Relaxed structures from a DFT study of these cases:
- the reaction InCl3* + PEt3(g) → InCl3(PEt3)* at a top In atom (originally bonded to 5 O) on bare bixbyite In2O3(111)
- the reaction InCl3(PEt3)* + 3 H* (on O) → In vacancy holding 3 H + InCl3(PEt3)(g) at a top In atom (originally bonded to 5 O) on bare bixbyite In2O3(111)
- the reaction In* + 3 HCl(g) + PEt3(g) → In vacancy holding 3 H + InCl3(PEt3)(g) at a top In atom (originally bonded to 5 O) on bare bixbyite In2O3(111)
- the etch reaction 1/2 In2O3(s) + 3 HCl(g) + PEt3(g) → InCl3(PEt3)(g) + 1.5 H2O(g) of bulk In2O3 (Ia-3)
- a top In atom (originally bonded to 5 O) carrying 3 Cl (the surface has 3 H on its O atoms) on bare bixbyite In2O3(111)
- a top In atom (originally bonded to 5 O) carrying 3 Cl and 1 PEt3 (the surface has 3 H on its O atoms) on bare bixbyite In2O3(111)

They can include metastable forms and reference structures, such as a clean host or a free molecule. Learned potentials proposed many of the starting structures, and made any amorphous part.

A slab (C6Cl3H18In48O72P), relaxed in r2SCAN+rVV10 with the first 40 atoms held:
148
Lattice="14.3236 0 0 -7.1618 12.4046 0 0 0 27.5" pbc="T T F"
O -0.072 6.263 6
O 1.769 9.211 6
O -1.705 9.331 6
O 3.417 6.011 6.369
O -3.668 6.436 6.37
O 0.243 12.359 6.369
O 10.505 0.03 6.508
O 8.788 2.981 6.468
O 1.933 3.287 6.508
O 5.347 3.3 6.468
O 7.343 6.12 6.468
O 9.039 9.083 6.508
In -0.003 8.268 6.784
In 6.966 1.944 6.857
In 9.152 5.06 6.857
In 5.36 5.396 6.857
In -1.804 5.543 6.966
In 3.259 8.071 6.965
In -1.463 11.191 6.966
In 10.611 2.016 7.104
In 3.6 2.203 7.105
In 1.517 5.307 7.093
In 7.267 8.181 7.105
In -3.327 8.433 7.094
In 1.802 11.065 7.093
In 0.326 2.225 7.333
In -5.4 11.005 7.333
In 5.066 11.575 7.333
O 1.904 0.682 7.372
O 12.775 1.308 7.37
O 6.798 10.41 7.373
O 5.116 0.781 7.595
O 11.085 4.04 7.595
O 5.277 7.579 7.595
O -0.346 4.232 7.854
O 3.665 9.989 7.854
O -3.326 10.585 7.854
O 1.596 7.308 8.069
O -1.633 7.364 8.07
O 0.03 10.133 8.069
O 7.238 2.188 8.947
O 8.774 5.146 8.942
O 5.43 5.059 8.974
O 10.526 1.806 9.223
O 3.483 2.381 9.248
O 7.477 8.206 9.234
O 1.963 4.841 9.398
O -3.92 8.297 9.358
O 1.972 11.629 9.364
O 0.301 1.988 9.462
O -5.585 11.139 9.477
O 5.28 11.677 9.474
In 10.523 3.985 9.731
In 2.048 0.836 9.789
In 5.366 1.326 9.791
In 12.579 1.361 9.832
In 5.581 7.117 9.763
In 6.852 10.218 9.832
In 0.003 4.139 9.964
In 7.133 4.128 9.977
In -3.564 10.324 9.97
In 3.571 10.329 9.979
In 1.747 6.893 10.104
In -2.052 7.436 10.117
In 0.292 10.449 10.12
In 8.724 1.14 10.16
In 8.963 6.969 10.152
In 3.823 4.239 10.319
O -0.293 6.27 10.452
O 1.882 8.98 10.49
O -1.587 9.549 10.503
O -1.943 3.4 10.574
O 5.183 9.03 10.596
O -3.252 12.375 10.591
O 6.834 0.074 10.743
O 10.807 5.864 10.68
O 3.791 6.451 10.754
O 5.566 3.1 11.047
O 8.88 3.234 10.959
O 7.1 6.081 10.994
O 1.616 0.961 11.845
O 12.719 0.971 11.889
O 7.139 10.555 11.883
O 0.279 4.051 12.091
O -3.801 10.096 12.125
O 3.481 10.685 12.107
O 9.128 0.727 12.281
O 9.208 7.527 12.328
O 3.157 4.256 12.426
O -1.97 7.512 12.377
H 6.463 2.559 12.481
O 0.317 10.282 12.471
In -0.375 6.051 12.598
O 1.468 7.009 12.628
In 2.059 9.126 12.631
In -1.763 9.596 12.68
In -3.902 12.22 12.72
In 10.718 6.074 12.807
In 7.201 0.023 12.853
In -1.539 2.975 12.855
In 3.55 6.274 12.866
In 5.341 9.603 12.86
In 11.069 0.192 13.003
In 1.745 2.787 12.961
In 9.042 2.903 13.028
In 8.628 9.507 12.998
In 14.309 0.019 13.147
In 7.418 6.419 13.054
O 6.992 2.181 13.237
H 5.472 4.655 13.188
H 4.234 2.23 13.356
O -1.965 4.982 13.46
O 8.966 4.992 13.469
O 5.506 5.56 13.539
O 3.778 8.254 13.457
O -1.924 11.715 13.537
O 10.919 2.258 13.636
O 6.933 8.364 13.622
O 3.507 1.718 13.741
O -5.448 11.382 13.94
O 0.064 2.014 13.956
O 5.401 11.459 13.953
H 5.549 3.138 14.94
Cl -1.416 9.067 15.112
Cl 0.725 12.04 15.361
In -1.791 11.66 15.647
H 7.618 4.155 15.728
H 2.188 0.394 15.935
H 7.784 2.407 15.935
H 3.019 2.774 15.855
C 5.741 3.146 16.013
C 7.235 3.288 16.272
H 5.193 3.997 16.434
P 4.922 1.65 16.677
C 3.164 2.162 16.747
C 2.123 1.053 16.804
H 1.124 1.492 16.798
H 7.453 3.438 17.329
H 3.096 2.823 17.619
Cl -2.895 10.768 17.57
H 2.232 0.439 17.697
H 7.569 1.258 18.173
C 5.414 1.528 18.439
H -0.491 12.168 18.448
C 6.735 0.818 18.718
H 5.425 2.555 18.822
H 4.596 1.002 18.936
H 6.965 0.867 19.783

A molecule (C6Cl3H15InP), relaxed in r2SCAN+rVV10:
26
C6Cl3H15InP
In -2.478 0.409 -1.208
Cl -2.111 -0.325 -3.417
Cl -3.738 -1.073 0.128
Cl -3.029 2.687 -0.968
P -0.143 0.237 -0.129
C 1.187 0.544 -1.337
C 2.604 0.31 -0.822
C 0.067 1.427 1.234
C -1.04 1.316 2.282
C 0.107 -1.43 0.562
C 0.044 -2.514 -0.512
H 0.966 -0.083 -2.204
H 1.051 1.576 -1.673
H 2.755 -0.727 -0.521
H 3.328 0.532 -1.607
H 2.838 0.948 0.03
H 1.054 1.278 1.681
H 0.057 2.419 0.775
H -0.885 2.058 3.065
H -1.055 0.333 2.753
H -2.02 1.496 1.839
H 1.058 -1.448 1.103
H -0.691 -1.578 1.293
H 0.837 -2.4 -1.252
H 0.152 -3.498 -0.055
H -0.912 -2.493 -1.037

A molecule (C6Cl3H15InP), relaxed in r2SCAN+rVV10:
26
C6Cl3H15InP
In -2.406 -1.542 1.053
Cl -2.318 -1.503 3.406
Cl -1.951 -3.632 0.06
Cl -4.204 -0.355 0.092
P -0.374 -0.115 0.356
C -0.116 1.231 1.559
C 1.113 2.114 1.367
C 1.139 -1.138 0.25
C 2.264 -0.609 -0.637
C -0.652 0.64 -1.278
C -1.014 -0.404 -2.333
H -0.111 0.752 2.543
H -1.037 1.822 1.522
H 1.104 2.924 2.096
H 2.034 1.551 1.514
H 1.142 2.564 0.374
H 1.475 -1.277 1.282
H 0.81 -2.123 -0.092
H 2.609 0.376 -0.329
H 3.115 -1.29 -0.595
H 1.95 -0.544 -1.679
H 0.235 1.21 -1.564
H -1.474 1.349 -1.147
H -1.953 -0.901 -2.085
H -0.245 -1.172 -2.429
H -1.135 0.073 -3.306
